Relaxed structures from a DFT study of Cu on W's site at the 1/2⟨111⟩ screw dislocation in W (Im-3m)

They can include metastable forms and reference structures, such as a clean host or a free molecule. Learned potentials proposed many of the starting structures, and made any amorphous part.

The defect in the dipole's cell (CuW692), relaxed in PBEsol with the first 510 atoms held:
693
Lattice="27.0911 -24.573 1.3645 27.0911 24.573 -1.3645 0 0 8.1959" pbc="T T T"
W 27.739 21.22 -1.048
W 14.846 12.286 -0.56
W 38.057 12.286 -0.622
W 18.725 10.058 -0.394
W 34.188 10.056 -0.444
W 18.725 14.513 -0.394
W 34.188 14.516 -0.444
W 18.73 5.598 -0.292
W 22.596 7.825 -0.271
W 30.321 7.82 -0.297
W 26.46 10.053 -0.285
W 22.595 12.285 -0.315
W 30.324 12.285 -0.341
W 26.46 14.517 -0.285
W 22.596 16.746 -0.27
W 30.321 16.75 -0.297
W 30.312 3.35 -0.165
W 26.457 5.587 -0.202
W 26.457 18.983 -0.201
W 30.312 21.222 -0.164
W 18.73 1.13 -0.056
W 9.648 3.382 -0.082
W 22.593 3.359 -0.137
W 44.512 5.593 -0.102
W 26.447 1.117 -0.048
W 26.448 23.455 -0.047
W 40.648 3.377 0.072
W 9.663 7.834 0.073
W 18.719 -3.354 0.215
W 34.16 -3.37 0.227
W 14.889 -1.138 0.218
W 38.027 -1.144 0.23
W 40.638 7.83 0.151
W 47.11 -3.366 0.29
W 13.558 5.616 0.33
W 13.552 10.061 0.293
W 4.501 -1.111 0.377
W 43.255 -1.134 0.372
W 50.966 -1.122 0.412
W 36.764 5.599 0.416
W 36.767 10.057 0.356
W 36.767 14.515 0.355
W 14.84 -5.6 0.491
W 8.349 1.134 0.536
W 47.103 1.11 0.531
W 17.436 7.83 0.506
W 32.897 7.823 0.546
W 17.432 12.285 0.46
W 32.9 12.285 0.502
W 32.897 16.749 0.546
W 38.052 -10.062 0.614
W 38.046 -5.617 0.577
W 21.306 10.056 0.584
W 29.036 10.053 0.603
W 25.172 12.285 0.616
W 21.306 14.514 0.584
W 29.035 14.518 0.603
W 13.577 1.143 0.677
W 36.715 1.137 0.689
W 17.444 3.369 0.681
W 32.885 3.353 0.693
W 21.307 5.595 0.679
W 29.031 5.586 0.688
W 25.172 7.822 0.658
W 25.172 16.748 0.659
W 21.307 18.976 0.68
W 29.031 18.985 0.689
W 10.966 -7.831 0.756
W 41.941 -7.835 0.835
W 10.956 -3.378 0.835
W 25.167 3.355 0.781
W 43.236 3.365 0.773
W 25.166 21.217 0.783
W 21.302 1.125 0.865
W 29.02 1.113 0.852
W 8.365 5.604 0.854
W 43.219 7.826 0.924
W 7.092 -5.594 1.009
W 41.956 -3.383 0.989
W 17.446 -1.116 1.026
W 25.157 -1.118 0.955
W 32.874 -1.131 0.963
W 45.821 -5.601 1.074
W 39.346 1.143 1.141
W 12.257 3.415 1.137
W 39.347 5.603 1.138
W 12.257 7.837 1.137
W 39.348 10.059 1.138
W 49.684 -3.36 1.23
W 7.067 -1.116 1.246
W 17.422 -5.593 1.263
W 36.739 -3.383 1.285
W 45.821 -1.131 1.311
W 16.141 10.059 1.327
W 35.477 12.286 1.317
W 16.141 14.512 1.328
W 36.754 -7.834 1.438
W 13.556 -3.378 1.437
W 3.211 1.126 1.408
W 49.675 1.114 1.422
W 16.149 5.603 1.419
W 35.477 7.826 1.351
W 35.476 16.746 1.351
W 13.547 -12.287 1.528
W 13.547 -7.831 1.515
W 35.459 3.365 1.501
W 20.017 7.828 1.501
W 23.884 10.054 1.53
W 31.611 10.053 1.461
W 20.015 12.285 1.454
W 27.748 12.285 1.518
W 23.884 14.516 1.531
W 31.611 14.518 1.461
W 20.017 16.743 1.502
W 10.935 1.141 1.594
W 41.98 1.137 1.584
W 7.069 3.37 1.591
W 45.81 3.354 1.582
W 23.882 5.591 1.617
W 31.605 5.588 1.551
W 27.747 7.82 1.56
W 27.747 16.75 1.561
W 23.882 18.98 1.618
W 31.605 18.983 1.552
W 40.643 -10.062 1.658
W 40.648 -5.617 1.696
W 16.163 1.133 1.737
W 31.592 1.111 1.744
W 20.019 3.365 1.655
W 27.739 3.351 1.683
W 27.739 21.22 1.684
W 9.673 -5.6 1.781
W 23.876 1.121 1.778
W 27.728 -23.452 1.859
W 44.527 -7.831 1.871
W 20.012 -1.111 1.896
W 27.729 -1.121 1.861
W 35.441 -1.134 1.903
W 10.956 5.617 1.943
W 41.931 5.599 1.859
W 41.928 10.058 1.919
W 44.535 -3.37 2.048
W 40.669 -1.142 2.046
W 5.793 -3.355 2.058
W 16.145 -3.365 2.138
W 9.624 -1.138 2.056
W 38.057 7.83 2.124
W 38.057 12.286 2.11
W 35.455 -5.603 2.22
W 1.929 -1.114 2.218
W 48.393 -1.127 2.232
W 38.048 3.378 2.202
W 14.85 7.834 2.201
W 14.846 12.286 2.172
W 16.128 -7.826 2.288
W 5.783 1.13 2.329
W 52.247 1.117 2.321
W 18.725 10.058 2.338
W 34.188 10.056 2.288
W 18.725 14.513 2.338
W 34.188 14.516 2.288
W 44.537 1.116 2.394
W 14.865 3.382 2.354
W 18.73 5.598 2.44
W 34.182 5.592 2.377
W 30.321 7.82 2.435
W 26.46 10.053 2.447
W 22.595 12.285 2.417
W 30.324 12.285 2.391
W 26.46 14.517 2.447
W 30.321 16.75 2.435
W 39.348 -12.287 2.501
W 12.256 -10.059 2.502
W 39.347 -7.838 2.502
W 12.257 -5.603 2.502
W 39.347 -3.416 2.502
W 12.258 -1.144 2.499
W 26.457 5.587 2.53
W 22.596 7.825 2.461
W 22.596 16.746 2.462
W 26.457 18.983 2.531
W 34.158 1.115 2.613
W 9.648 3.382 2.65
W 22.593 3.359 2.595
W 30.312 3.35 2.567
W 44.512 5.593 2.63
W 30.312 21.222 2.568
W 18.73 1.13 2.676
W 26.447 1.117 2.684
W 26.448 23.455 2.685
W 43.239 -5.604 2.786
W 22.584 -1.114 2.787
W 30.302 -1.126 2.774
W 40.648 3.377 2.804
W 9.663 7.834 2.805
W 8.368 -3.366 2.867
W 18.719 -3.354 2.947
W 40.638 7.83 2.883
W 34.16 -3.37 2.959
W 47.11 -3.366 3.022
W 14.889 -1.138 2.95
W 38.027 -1.144 2.962
W 13.552 10.061 3.025
W 4.501 -1.111 3.109
W 43.255 -1.134 3.104
W 50.966 -1.122 3.144
W 13.558 5.616 3.062
W 36.764 5.599 3.148
W 36.767 10.057 3.088
W 36.767 14.515 3.087
W 14.84 -5.6 3.223
W 17.436 7.83 3.238
W 17.432 12.285 3.192
W 32.9 12.285 3.234
W 38.052 -14.512 3.345
W 14.837 -10.058 3.283
W 38.052 -10.062 3.346
W 38.046 -5.617 3.309
W 8.349 1.134 3.268
W 47.103 1.11 3.263
W 32.897 7.823 3.278
W 21.306 10.056 3.316
W 29.036 10.053 3.335
W 25.172 12.285 3.348
W 21.306 14.514 3.316
W 29.035 14.518 3.335
W 32.897 16.749 3.278
W 13.577 1.143 3.409
W 36.715 1.138 3.421
W 17.444 3.369 3.413
W 32.885 3.353 3.425
W 21.307 5.595 3.411
W 29.031 5.586 3.42
W 25.172 7.822 3.39
W 25.172 16.748 3.391
W 21.307 18.976 3.412
W 29.031 18.985 3.421
W 10.966 -7.831 3.488
W 25.167 3.355 3.513
W 43.236 3.365 3.505
W 25.166 21.217 3.515
W 41.941 -7.835 3.567
W 10.956 -3.378 3.567
W 21.302 1.125 3.597
W 29.02 1.113 3.584
W 8.365 5.604 3.586
W 7.092 -5.594 3.741
W 41.956 -3.383 3.721
W 25.157 -1.118 3.687
W 32.874 -1.131 3.695
W 43.219 7.826 3.656
W 45.821 -5.601 3.806
W 17.446 -1.116 3.758
W 39.346 1.143 3.873
W 12.257 3.415 3.869
W 39.347 5.603 3.87
W 12.257 7.837 3.869
W 39.348 10.059 3.87
W 17.422 -5.593 3.995
W 36.739 -3.383 4.017
W 49.684 -3.36 3.962
W 7.067 -1.116 3.978
W 45.821 -1.131 4.042
W 35.477 12.286 4.049
W 3.211 1.126 4.14
W 35.477 7.826 4.083
W 16.141 10.059 4.059
W 16.141 14.512 4.06
W 35.476 16.746 4.083
W 13.547 -7.831 4.247
W 36.754 -7.834 4.17
W 13.556 -3.378 4.169
W 49.675 1.114 4.154
W 35.459 3.365 4.233
W 16.149 5.603 4.151
W 20.017 7.828 4.233
W 31.611 10.053 4.193
W 20.015 12.285 4.186
W 31.611 14.518 4.193
W 20.017 16.743 4.234
W 13.547 -12.287 4.26
W 10.935 1.141 4.326
W 41.98 1.137 4.316
W 7.069 3.37 4.323
W 45.811 3.354 4.314
W 23.882 5.591 4.349
W 31.605 5.588 4.283
W 27.747 7.82 4.292
W 23.884 10.054 4.262
W 27.748 12.285 4.25
W 23.884 14.516 4.263
W 27.747 16.75 4.293
W 31.605 18.983 4.283
W 40.643 -10.062 4.39
W 40.648 -5.617 4.428
W 20.019 3.365 4.387
W 27.739 3.351 4.415
W 23.882 18.98 4.35
W 27.739 21.22 4.416
W 9.673 -5.6 4.513
W 16.163 1.133 4.469
W 23.876 1.121 4.51
W 31.592 1.111 4.475
W 27.728 -23.452 4.591
W 44.527 -7.831 4.603
W 20.012 -1.111 4.628
W 27.729 -1.121 4.593
W 35.441 -1.134 4.635
W 41.931 5.599 4.591
W 10.956 5.617 4.675
W 41.928 10.058 4.651
W 5.793 -3.355 4.79
W 44.535 -3.37 4.78
W 9.624 -1.138 4.788
W 40.669 -1.142 4.778
W 38.057 12.286 4.842
W 16.145 -3.365 4.87
W 38.048 3.378 4.934
W 14.85 7.834 4.933
W 38.057 7.83 4.856
W 14.846 12.286 4.904
W 16.128 -7.827 5.02
W 35.455 -5.603 4.952
W 1.929 -1.114 4.95
W 48.393 -1.127 4.964
W 34.188 10.056 5.02
W 34.188 14.516 5.02
W 5.783 1.13 5.061
W 44.537 1.116 5.126
W 52.247 1.117 5.053
W 14.865 3.382 5.086
W 34.182 5.592 5.109
W 18.725 10.058 5.07
W 22.595 12.285 5.149
W 30.324 12.285 5.123
W 18.725 14.513 5.07
W 39.348 -12.287 5.233
W 12.256 -10.059 5.234
W 39.347 -7.838 5.234
W 12.257 -5.603 5.234
W 39.347 -3.416 5.234
W 12.258 -1.144 5.231
W 18.73 5.598 5.172
W 22.596 7.825 5.193
W 30.321 7.82 5.167
W 26.46 10.053 5.179
W 26.46 14.517 5.179
W 22.596 16.746 5.194
W 30.321 16.75 5.167
W 34.158 1.115 5.345
W 22.593 3.359 5.327
W 30.312 3.35 5.299
W 26.457 5.587 5.262
W 26.457 18.983 5.263
W 30.312 21.222 5.3
W 18.73 1.13 5.408
W 26.447 1.117 5.416
W 9.648 3.382 5.382
W 44.512 5.593 5.362
W 26.448 23.455 5.417
W 43.239 -5.604 5.518
W 22.584 -1.114 5.519
W 30.302 -1.126 5.506
W 40.648 3.377 5.536
W 9.663 7.834 5.537
W 8.368 -3.366 5.599
W 40.638 7.83 5.615
W 18.719 -3.354 5.679
W 34.16 -3.37 5.691
W 14.889 -1.138 5.682
W 38.027 -1.144 5.694
W 47.11 -3.366 5.754
W 4.501 -1.111 5.841
W 43.255 -1.134 5.836
W 13.558 5.616 5.794
W 13.552 10.061 5.757
W 36.767 10.057 5.819
W 36.767 14.515 5.819
W 50.966 -1.122 5.876
W 36.764 5.599 5.88
W 17.432 12.285 5.924
W 14.837 -10.058 6.015
W 14.84 -5.6 5.955
W 38.046 -5.617 6.041
W 8.349 1.134 6
W 47.103 1.11 5.995
W 17.436 7.83 5.97
W 32.897 7.823 6.01
W 21.306 10.056 6.048
W 32.9 12.285 5.966
W 21.306 14.514 6.048
W 32.897 16.749 6.01
W 38.052 -14.512 6.077
W 38.052 -10.062 6.078
W 13.577 1.143 6.141
W 17.444 3.369 6.145
W 21.307 5.595 6.143
W 25.172 7.822 6.122
W 29.036 10.053 6.067
W 25.172 12.285 6.08
W 29.035 14.518 6.067
W 25.172 16.748 6.123
W 21.307 18.976 6.144
W 10.966 -7.831 6.22
W 36.715 1.138 6.153
W 25.167 3.355 6.245
W 32.885 3.353 6.157
W 43.236 3.365 6.237
W 29.031 5.586 6.152
W 29.031 18.985 6.153
W 25.166 21.217 6.247
W 41.941 -7.835 6.299
W 10.956 -3.378 6.299
W 21.302 1.125 6.329
W 29.02 1.113 6.316
W 8.365 5.604 6.318
W 25.157 -1.118 6.419
W 32.874 -1.131 6.427
W 43.219 7.826 6.388
W 7.092 -5.594 6.473
W 45.821 -5.601 6.538
W 41.956 -3.383 6.453
W 17.446 -1.116 6.49
W 39.346 1.143 6.604
W 12.257 3.415 6.601
W 39.347 5.603 6.602
W 12.257 7.837 6.601
W 39.348 10.059 6.602
W 17.422 -5.593 6.727
W 36.739 -3.383 6.749
W 49.684 -3.36 6.693
W 7.067 -1.116 6.71
W 45.821 -1.131 6.774
W 35.477 7.826 6.815
W 16.141 10.059 6.791
W 35.477 12.286 6.781
W 16.141 14.512 6.792
W 35.476 16.746 6.815
W 36.754 -7.834 6.902
W 13.556 -3.378 6.901
W 3.211 1.126 6.872
W 49.675 1.114 6.886
W 16.149 5.603 6.883
W 31.611 10.053 6.925
W 20.015 12.285 6.918
W 31.611 14.518 6.926
W 13.547 -12.287 6.992
W 13.547 -7.831 6.979
W 41.98 1.137 7.048
W 35.459 3.365 6.965
W 45.81 3.354 7.046
W 31.605 5.588 7.015
W 20.017 7.828 6.965
W 27.747 7.82 7.024
W 23.884 10.054 6.994
W 27.748 12.285 6.982
W 23.884 14.516 6.995
W 20.017 16.743 6.966
W 27.747 16.75 7.025
W 31.605 18.983 7.016
W 40.643 -10.062 7.122
W 10.935 1.141 7.058
W 7.069 3.37 7.055
W 20.019 3.365 7.119
W 27.739 3.351 7.147
W 23.882 5.591 7.081
W 23.882 18.98 7.082
W 9.673 -5.6 7.245
W 40.648 -5.617 7.16
W 16.163 1.133 7.201
W 23.876 1.121 7.242
W 31.592 1.111 7.208
W 27.728 -23.452 7.323
W 44.527 -7.831 7.335
W 27.729 -1.121 7.325
W 41.931 5.599 7.323
W 20.012 -1.111 7.36
W 35.441 -1.134 7.367
W 10.956 5.617 7.407
W 41.928 10.058 7.383
W 5.793 -3.355 7.522
W 44.535 -3.37 7.512
W 9.624 -1.138 7.52
W 40.669 -1.142 7.51
W 16.145 -3.365 7.602
W 38.057 7.83 7.588
W 35.455 -5.603 7.684
W 1.929 -1.114 7.682
W 48.393 -1.127 7.696
W 38.048 3.378 7.666
W 14.85 7.834 7.665
W 16.128 -7.827 7.752
W 5.783 1.13 7.793
W 52.247 1.117 7.785
W 14.865 3.382 7.819
W 34.182 5.592 7.841
W 44.537 1.116 7.858
W 39.348 -12.287 7.966
W 12.256 -10.059 7.966
W 39.347 -7.838 7.966
W 12.257 -5.603 7.966
W 39.347 -3.416 7.966
W 12.258 -1.144 7.963
W 34.158 1.115 8.077
W 43.239 -5.604 8.25
W 30.302 -1.126 8.238
W 8.368 -3.366 8.331
W 22.584 -1.114 8.251
W 14.837 -10.058 8.748
W 38.052 -14.512 8.809
W 4.494 3.366 0.618
W 47.091 5.591 0.723
W 29.011 -3.36 1.044
W 25.148 -18.98 1.107
W 25.147 -5.592 1.108
W 21.293 -3.353 1.072
W 32.873 -18.972 1.198
W 21.286 -16.749 1.203
W 29.007 -16.745 1.177
W 25.159 -14.489 1.209
W 21.284 -12.286 1.248
W 28.973 -12.286 1.243
W 25.159 -10.082 1.209
W 21.286 -7.823 1.204
W 29.007 -7.827 1.178
W 32.873 -5.6 1.199
W 32.875 -14.512 1.301
W 32.875 -10.061 1.301
W 17.417 -14.516 1.35
W 17.417 -10.057 1.35
W 36.756 -12.287 1.467
W 23.866 -21.219 1.955
W 27.721 -18.976 2.022
W 27.721 -5.596 2.023
W 23.866 -3.354 1.956
W 31.584 -3.366 1.985
W 23.859 -16.749 2.074
W 31.583 -16.741 2.138
W 27.721 -14.522 2.107
W 23.853 -12.286 2.121
W 27.72 -10.05 2.108
W 23.859 -7.824 2.075
W 31.583 -7.832 2.139
W 20 -5.59 2.088
W 19.998 -14.517 2.178
W 31.586 -12.286 2.183
W 19.998 -10.056 2.178
W 35.462 -14.513 2.311
W 16.128 -12.286 2.322
W 35.462 -10.06 2.312
W 48.384 3.352 2.438
W 26.437 -21.215 2.856
W 26.438 -3.357 2.858
W 22.575 -18.983 2.952
W 30.295 -18.974 2.958
W 26.432 -16.743 2.979
W 22.574 -14.515 3.035
Cu 26.443 -12.286 3.02
W 22.574 -10.057 3.035
W 26.432 -7.828 2.98
W 22.575 -5.59 2.952
W 30.295 -5.598 2.959
W 18.709 -16.749 3.093
W 34.166 -16.741 3.133
W 30.292 -14.512 3.055
W 18.707 -12.286 3.135
W 30.292 -10.06 3.056
W 18.709 -7.824 3.093
W 34.167 -7.832 3.133
W 34.169 -12.286 3.18
W 4.493 3.367 3.35
W 47.091 5.59 3.455
W 29.01 -21.212 3.774
W 25.148 -18.979 3.839
W 25.148 -5.593 3.84
W 21.293 -3.352 3.803
W 29.01 -3.361 3.776
W 32.873 -18.971 3.93
W 21.287 -16.748 3.935
W 29.007 -16.744 3.912
W 25.142 -14.52 3.922
W 25.141 -10.051 3.923
W 21.287 -7.824 3.935
W 29.007 -7.828 3.913
W 32.873 -5.601 3.931
W 32.874 -14.512 4.032
W 21.284 -12.286 3.983
W 29.015 -12.286 3.956
W 32.875 -10.06 4.033
W 17.418 -14.516 4.082
W 17.418 -10.057 4.082
W 36.758 -12.287 4.199
W 23.866 -21.22 4.687
W 23.865 -3.353 4.688
W 31.584 -3.367 4.716
W 27.721 -18.976 4.753
W 23.859 -16.748 4.809
W 27.702 -14.488 4.822
W 23.889 -12.286 4.834
W 27.702 -10.084 4.822
W 23.859 -7.824 4.81
W 19.999 -5.589 4.82
W 27.721 -5.596 4.754
W 31.583 -16.741 4.869
W 19.996 -14.517 4.909
W 31.587 -12.286 4.917
W 19.997 -10.056 4.91
W 31.584 -7.831 4.87
W 35.463 -14.513 5.043
W 35.463 -10.061 5.044
W 16.129 -12.286 5.053
W 48.384 3.352 5.17
W 26.438 -21.215 5.588
W 26.438 -3.358 5.59
W 22.574 -18.983 5.682
W 30.296 -18.975 5.691
W 26.434 -16.746 5.712
W 26.434 -7.826 5.713
W 22.575 -5.589 5.684
W 30.296 -5.598 5.692
W 18.709 -16.748 5.825
W 22.57 -14.516 5.769
W 30.294 -14.515 5.788
W 26.433 -12.286 5.764
W 22.57 -10.056 5.769
W 30.294 -10.057 5.789
W 18.709 -7.825 5.825
W 34.166 -16.741 5.865
W 18.707 -12.286 5.869
W 34.169 -12.286 5.912
W 34.166 -7.832 5.866
W 4.493 3.367 6.082
W 47.091 5.591 6.187
W 29.01 -21.212 6.507
W 21.293 -3.353 6.536
W 29.01 -3.361 6.508
W 25.147 -18.981 6.57
W 29.002 -16.735 6.638
W 29.002 -7.837 6.639
W 25.147 -5.591 6.571
W 32.873 -18.971 6.662
W 21.286 -16.75 6.666
W 25.145 -14.514 6.651
W 21.293 -12.286 6.709
W 29.006 -12.286 6.684
W 25.145 -10.057 6.651
W 21.286 -7.822 6.667
W 32.873 -5.601 6.663
W 17.418 -14.517 6.814
W 32.877 -14.512 6.764
W 17.418 -10.056 6.814
W 32.877 -10.061 6.764
W 36.757 -12.287 6.931
W 23.866 -21.219 7.419
W 23.866 -3.353 7.42
W 31.584 -3.367 7.449
W 27.722 -18.977 7.486
W 23.864 -16.74 7.544
W 23.864 -7.832 7.545
W 27.723 -5.595 7.487
W 31.584 -16.743 7.602
W 19.995 -14.516 7.642
W 27.718 -14.514 7.575
W 23.859 -12.286 7.588
W 19.996 -10.056 7.643
W 27.718 -10.057 7.575
W 31.584 -7.83 7.603
W 20 -5.59 7.552
W 31.576 -12.286 7.653
W 35.462 -14.513 7.775
W 16.129 -12.286 7.786
W 35.462 -10.06 7.776
W 48.384 3.352 7.903
W 26.438 -21.215 8.32
W 26.438 -3.358 8.322
W 22.574 -18.984 8.414
W 30.295 -18.974 8.422
W 26.43 -16.746 8.441
W 26.431 -7.826 8.442
W 22.574 -5.589 8.415
W 30.295 -5.599 8.423
W 22.572 -14.518 8.498
W 30.295 -14.512 8.518
W 26.431 -12.286 8.476
W 22.572 -10.054 8.498
W 30.295 -10.06 8.518
W 18.709 -16.748 8.557
W 34.166 -16.741 8.597
W 18.707 -12.286 8.6
W 34.17 -12.286 8.643
W 18.709 -7.825 8.557
W 34.166 -7.832 8.597
W 29.011 -21.213 9.238

The defect in the perfect supercell (CuW215), relaxed in PBEsol with the first 36 atoms held:
216
Lattice="20.6059 0 -0.9107 11.5908 20.0759 0 0 0 8.1959" pbc="T T T"
W 7.727 8.923 0
W 11.591 11.153 0
W 23.182 13.384 0
W 19.318 15.615 0
W 10.303 8.923 0.911
W 6.439 11.153 0.911
W 18.03 13.384 0.911
W 21.894 15.615 0.911
W 9.015 6.692 1.821
W 9.015 11.153 1.821
W 20.606 13.384 1.821
W 20.606 17.845 1.821
W 7.727 8.923 2.732
W 11.591 11.153 2.732
W 23.182 13.384 2.732
W 19.318 15.615 2.732
W 10.303 8.923 3.643
W 6.439 11.153 3.643
W 18.03 13.384 3.643
W 21.894 15.615 3.643
W 9.015 6.692 4.553
W 9.015 11.153 4.553
W 20.606 13.384 4.553
W 20.606 17.845 4.553
W 7.727 8.923 5.464
W 11.591 11.153 5.464
W 23.182 13.384 5.464
W 19.318 15.615 5.464
W 10.303 8.923 6.375
W 6.439 11.153 6.375
W 18.03 13.384 6.375
W 21.894 15.615 6.375
W 9.015 6.692 7.285
W 9.015 11.153 7.285
W 20.606 13.384 7.285
W 20.606 17.845 7.285
W 7.726 0 0
W 15.458 0.004 0
W 3.862 2.231 -0.004
W 11.595 2.231 -0.002
Cu 19.318 2.226 -0.002
W 7.726 4.461 0
W 15.46 4.459 -0.001
W 23.178 4.458 -0.001
W 3.861 6.689 0
W 11.592 6.691 0
W 19.318 6.684 -0.001
W 15.456 8.92 0.001
W 23.181 8.921 -0.001
W 19.318 11.151 0
W 7.728 13.385 0
W 15.454 13.384 0
W 11.59 15.619 0.001
W 27.047 15.617 0.001
W 15.451 17.849 0
W 23.183 17.847 0
W 30.909 17.853 0
W 11.592 20.072 -0.001
W 2.571 0.003 0.91
W 10.304 0.001 0.91
W 18.027 0 0.911
W 6.436 2.23 0.912
W 14.169 2.231 0.913
W 10.304 4.461 0.91
W 18.03 4.466 0.91
W 6.438 6.691 0.911
W 14.17 6.689 0.909
W 21.892 6.689 0.912
W 18.031 8.919 0.909
W 14.167 11.153 0.91
W 21.893 11.152 0.911
W 10.303 13.386 0.911
W 25.759 13.386 0.91
W 14.165 15.618 0.91
W 29.622 15.62 0.91
W 18.029 17.846 0.91
W 25.761 17.849 0.91
W 5.148 0.002 1.821
W 12.882 0.002 1.821
W 20.589 0.031 1.801
W 1.291 2.232 1.821
W 9.016 2.231 1.82
W 16.773 2.232 1.803
W 20.591 4.434 1.802
W 5.148 4.46 1.82
W 12.882 4.46 1.822
W 16.744 6.688 1.82
W 5.151 8.921 1.821
W 12.879 8.923 1.821
W 20.605 8.918 1.82
W 16.742 11.152 1.821
W 24.469 11.153 1.821
W 12.878 13.385 1.822
W 16.741 15.616 1.821
W 24.47 15.615 1.821
W 12.877 17.848 1.824
W 28.334 17.848 1.821
W 7.727 0 2.732
W 15.456 0.004 2.733
W 3.86 2.231 2.731
W 11.592 2.231 2.732
W 19.316 2.232 2.739
W 7.727 4.46 2.732
W 15.457 4.458 2.733
W 23.179 4.462 2.732
W 3.861 6.689 2.731
W 11.593 6.691 2.732
W 19.32 6.689 2.732
W 15.456 8.92 2.733
W 23.181 8.921 2.731
W 19.318 11.151 2.731
W 7.727 13.384 2.732
W 15.454 13.385 2.732
W 11.59 15.62 2.732
W 27.047 15.618 2.733
W 15.452 17.848 2.732
W 23.184 17.847 2.732
W 2.573 0 3.643
W 10.304 0 3.642
W 18.031 0.004 3.64
W 6.438 2.23 3.642
W 14.177 2.231 3.64
W 21.891 2.231 3.638
W 10.304 4.461 3.642
W 18.032 4.458 3.638
W 6.438 6.69 3.643
W 14.169 6.692 3.642
W 21.889 6.681 3.639
W 18.03 8.919 3.641
W 14.167 11.152 3.643
W 21.893 11.152 3.642
W 10.303 13.387 3.643
W 25.758 13.386 3.642
W 14.165 15.616 3.642
W 29.62 15.617 3.642
W 10.304 17.85 3.644
W 18.029 17.847 3.642
W 25.76 17.847 3.642
W 12.872 17.857 4.549
W 5.149 0.003 4.552
W 12.881 0.003 4.554
W 20.604 0.004 4.557
W 9.015 2.231 4.553
W 16.745 2.232 4.557
W 5.149 4.459 4.552
W 12.881 4.459 4.554
W 20.605 4.458 4.555
W 16.749 6.681 4.557
W 5.151 8.92 4.553
W 12.879 8.921 4.553
W 20.607 8.92 4.554
W 16.743 11.152 4.553
W 24.469 11.152 4.554
W 12.878 13.385 4.553
W 16.742 15.616 4.553
W 24.47 15.617 4.553
W 28.338 17.857 4.557
W 7.726 0 5.464
W 15.457 0.001 5.463
W 3.853 2.231 5.466
W 11.592 2.231 5.464
W 19.321 2.232 5.455
W 7.726 4.461 5.463
W 15.457 4.462 5.462
W 3.861 6.691 5.464
W 11.592 6.691 5.464
W 19.317 6.688 5.461
W 15.456 8.921 5.464
W 23.181 8.92 5.462
W 19.318 11.15 5.464
W 7.729 13.386 5.464
W 15.454 13.385 5.463
W 11.591 15.618 5.465
W 27.046 15.616 5.464
W 15.452 17.845 5.464
W 23.183 17.847 5.464
W 30.908 17.849 5.463
W 2.574 0.003 6.373
W 10.303 0.001 6.374
W 18.046 0.028 6.392
W 6.438 2.23 6.373
W 14.17 2.231 6.375
W 21.863 2.23 6.392
W 18.047 4.432 6.393
W 2.575 4.458 6.373
W 10.303 4.461 6.374
W 6.437 6.691 6.375
W 14.169 6.69 6.374
W 21.893 6.689 6.374
W 18.031 8.918 6.374
W 14.167 11.152 6.375
W 21.894 11.153 6.374
W 10.303 13.386 6.375
W 25.758 13.385 6.375
W 14.165 15.617 6.373
W 29.622 15.62 6.375
W 18.028 17.847 6.374
W 25.76 17.849 6.375
W 5.148 0.002 7.284
W 12.883 0.002 7.285
W 9.014 2.231 7.285
W 16.739 2.231 7.284
W 5.148 4.46 7.285
W 12.883 4.46 7.285
W 20.608 4.462 7.285
W 16.744 6.69 7.282
W 5.151 8.922 7.285
W 12.88 8.921 7.285
W 20.605 8.918 7.285
W 16.743 11.152 7.285
W 24.468 11.152 7.286
W 12.879 13.386 7.285
W 16.742 15.614 7.285
W 24.47 15.616 7.285
W 12.877 17.849 7.285
W 28.335 17.849 7.283
